Relaxed structures: CsRbLi4Cl6

In CsRbLi4Cl6, every Cl atom was replaced by F, Br or I. Each began in the structure of CsRbLi4Cl6, and the atoms and the lattice relaxed within its symmetry.

CsRbLi4Cl6 (C2/m), relaxed in r2SCAN (our DFT code):
{"group": "C2/m", "cell": {"a": 6.842, "b": 12.414, "c": 6.839, "beta": 100.31}, "sites": [["Cl", "2b", 0, 0.5, 0], ["Cl", "2c", 0, 0, 0.5], ["Cl", "8j", 0.2406, 0.2792, 0.7487], ["Cs", "2a", 0, 0, 0], ["Li", "4g", 0, 0.3079, 0], ["Li", "4h", 0, 0.1913, 0.5], ["Rb", "2d", 0, 0.5, 0.5]]}

CsRbLi4Cl6 (C2/m), relaxed in PBEsol (our DFT code):
{"group": "C2/m", "cell": {"a": 6.743, "b": 12.385, "c": 6.741, "beta": 100.1}, "sites": [["Cl", "2b", 0, 0.5, 0], ["Cl", "2c", 0, 0, 0.5], ["Cl", "8j", 0.2428, 0.2818, 0.7487], ["Cs", "2a", 0, 0, 0], ["Li", "4g", 0, 0.3079, 0], ["Li", "4h", 0, 0.1914, 0.5], ["Rb", "2d", 0, 0.5, 0.5]]}

CsRbLi4Cl6 (C2/m), relaxed in PBEsol+D3(BJ) (SIESTA):
{"group": "C2/m", "cell": {"a": 6.638, "b": 12.31, "c": 6.637, "beta": 99.87}, "sites": [["Cl", "2b", 0, 0.5, 0], ["Cl", "2c", 0, 0, 0.5], ["Cl", "8j", 0.2443, 0.2853, 0.7483], ["Cs", "2a", 0, 0, 0], ["Li", "4g", 0, 0.3073, 0], ["Li", "4h", 0, 0.1918, 0.5], ["Rb", "2d", 0, 0.5, 0.5]]}

CsRbLi4F6 (Cmmm), relaxed in PBEsol (our DFT code):
{"group": "Cmmm", "cell": {"a": 5.547, "b": 9.948, "c": 5.548}, "sites": [["Cs", "2a", 0, 0, 0], ["F", "2b", 0, 0.5, 0], ["F", "2d", 0, 0, 0.5], ["F", "8m", 0.25, 0.25, 0.2519], ["Li", "4i", 0, 0.3081, 0], ["Li", "4j", 0, 0.1918, 0.5], ["Rb", "2c", 0, 0.5, 0.5]]}

CsRbLi4F6 (started in Cmmm), relaxed in PBEsol+D3(BJ) (SIESTA):
{"group": "C2/m", "cell": {"a": 5.495, "b": 9.825, "c": 5.495, "beta": 90.03}, "sites": [["Cs", "2a", 0, 0, 0], ["F", "2b", 0, 0.5, 0], ["F", "2c", 0, 0, 0.5], ["F", "8j", 0.2499, 0.2501, 0.7479], ["Li", "4g", 0, 0.3078, 0], ["Li", "4h", 0, 0.1921, 0.5], ["Rb", "2d", 0, 0.5, 0.5]]}

CsRbLi4Br6 (C2/m), unstable to distortion according to a learned potential, relaxed in r2SCAN (our DFT code):
{"group": "C2/m", "cell": {"a": 7.251, "b": 13.343, "c": 7.248, "beta": 102.49}, "sites": [["Br", "2b", 0, 0.5, 0], ["Br", "2c", 0, 0, 0.5], ["Br", "8j", 0.2419, 0.2864, 0.7485], ["Cs", "2a", 0, 0, 0], ["Li", "4g", 0, 0.3083, 0], ["Li", "4h", 0, 0.1908, 0.5], ["Rb", "2d", 0, 0.5, 0.5]]}

CsRbLi4Br6 (C2/m), unstable to distortion according to a learned potential, relaxed in PBEsol (our DFT code):
{"group": "C2/m", "cell": {"a": 7.122, "b": 13.282, "c": 7.12, "beta": 101.84}, "sites": [["Br", "2b", 0, 0.5, 0], ["Br", "2c", 0, 0, 0.5], ["Br", "8j", 0.244, 0.2884, 0.7485], ["Cs", "2a", 0, 0, 0], ["Li", "4g", 0, 0.3082, 0], ["Li", "4h", 0, 0.191, 0.5], ["Rb", "2d", 0, 0.5, 0.5]]}

CsRbLi4Br6 (C2/m), unstable to distortion according to a learned potential, relaxed in PBEsol+D3(BJ) (SIESTA):
{"group": "C2/m", "cell": {"a": 6.979, "b": 13.314, "c": 6.978, "beta": 102.37}, "sites": [["Br", "2b", 0, 0.5, 0], ["Br", "2c", 0, 0, 0.5], ["Br", "8j", 0.2448, 0.2934, 0.748], ["Cs", "2a", 0, 0, 0], ["Li", "4g", 0, 0.3083, 0], ["Li", "4h", 0, 0.1904, 0.5], ["Rb", "2d", 0, 0.5, 0.5]]}

CsRbLi4I6 (C2/m), unstable to distortion according to a learned potential, relaxed in r2SCAN (our DFT code):
{"group": "C2/m", "cell": {"a": 7.88, "b": 14.675, "c": 7.878, "beta": 104.91}, "sites": [["Cs", "2a", 0, 0, 0], ["I", "2b", 0, 0.5, 0], ["I", "2c", 0, 0, 0.5], ["I", "8j", 0.2435, 0.2931, 0.7484], ["Li", "4g", 0, 0.3085, 0], ["Li", "4h", 0, 0.1903, 0.5], ["Rb", "2d", 0, 0.5, 0.5]]}

CsRbLi4I6 (C2/m), unstable to distortion according to a learned potential, relaxed in PBEsol (our DFT code):
{"group": "C2/m", "cell": {"a": 7.682, "b": 14.568, "c": 7.681, "beta": 103.92}, "sites": [["Cs", "2a", 0, 0, 0], ["I", "2b", 0, 0.5, 0], ["I", "2c", 0, 0, 0.5], ["I", "8j", 0.2452, 0.2949, 0.7484], ["Li", "4g", 0, 0.3085, 0], ["Li", "4h", 0, 0.1905, 0.5], ["Rb", "2d", 0, 0.5, 0.5]]}

CsRbLi4I6 (C2/m), unstable to distortion according to a learned potential, relaxed in PBEsol+D3(BJ) (SIESTA):
{"group": "C2/m", "cell": {"a": 7.487, "b": 14.667, "c": 7.486, "beta": 104.91}, "sites": [["Cs", "2a", 0, 0, 0], ["I", "2b", 0, 0.5, 0], ["I", "2c", 0, 0, 0.5], ["I", "8j", 0.2452, 0.3002, 0.7478], ["Li", "4g", 0, 0.3096, 0], ["Li", "4h", 0, 0.1888, 0.5], ["Rb", "2d", 0, 0.5, 0.5]]}

CsRbLi4Br6 (C2/m), held on the lattice of CsRbLi4Cl6, relaxed in r2SCAN (our DFT code):
{"group": "C2/m", "cell": {"a": 6.842, "b": 12.413, "c": 6.839, "beta": 100.29}, "sites": [["Br", "2b", 0, 0.5, 0], ["Br", "2c", 0, 0, 0.5], ["Br", "8j", 0.2435, 0.2852, 0.748], ["Cs", "2a", 0, 0, 0], ["Li", "4g", 0, 0.3054, 0], ["Li", "4h", 0, 0.1931, 0.5], ["Rb", "2d", 0, 0.5, 0.5]]}

CsRbLi4Br6 (C2/m), held on the lattice of CsRbLi4Cl6, relaxed in PBEsol (our DFT code):
{"group": "C2/m", "cell": {"a": 6.743, "b": 12.385, "c": 6.741, "beta": 100.11}, "sites": [["Br", "2b", 0, 0.5, 0], ["Br", "2c", 0, 0, 0.5], ["Br", "8j", 0.2445, 0.2877, 0.748], ["Cs", "2a", 0, 0, 0], ["Li", "4g", 0, 0.3056, 0], ["Li", "4h", 0, 0.1929, 0.5], ["Rb", "2d", 0, 0.5, 0.5]]}

CsRbLi4Br6 (C2/m), held on the lattice of CsRbLi4Cl6, relaxed in PBEsol+D3(BJ) (SIESTA):
{"group": "C2/m", "cell": {"a": 6.638, "b": 12.313, "c": 6.637, "beta": 99.89}, "sites": [["Br", "2b", 0, 0.5, 0], ["Br", "2c", 0, 0, 0.5], ["Br", "8j", 0.2447, 0.2903, 0.7477], ["Cs", "2a", 0, 0, 0], ["Li", "4g", 0, 0.3053, 0], ["Li", "4h", 0, 0.1928, 0.5], ["Rb", "2d", 0, 0.5, 0.5]]}
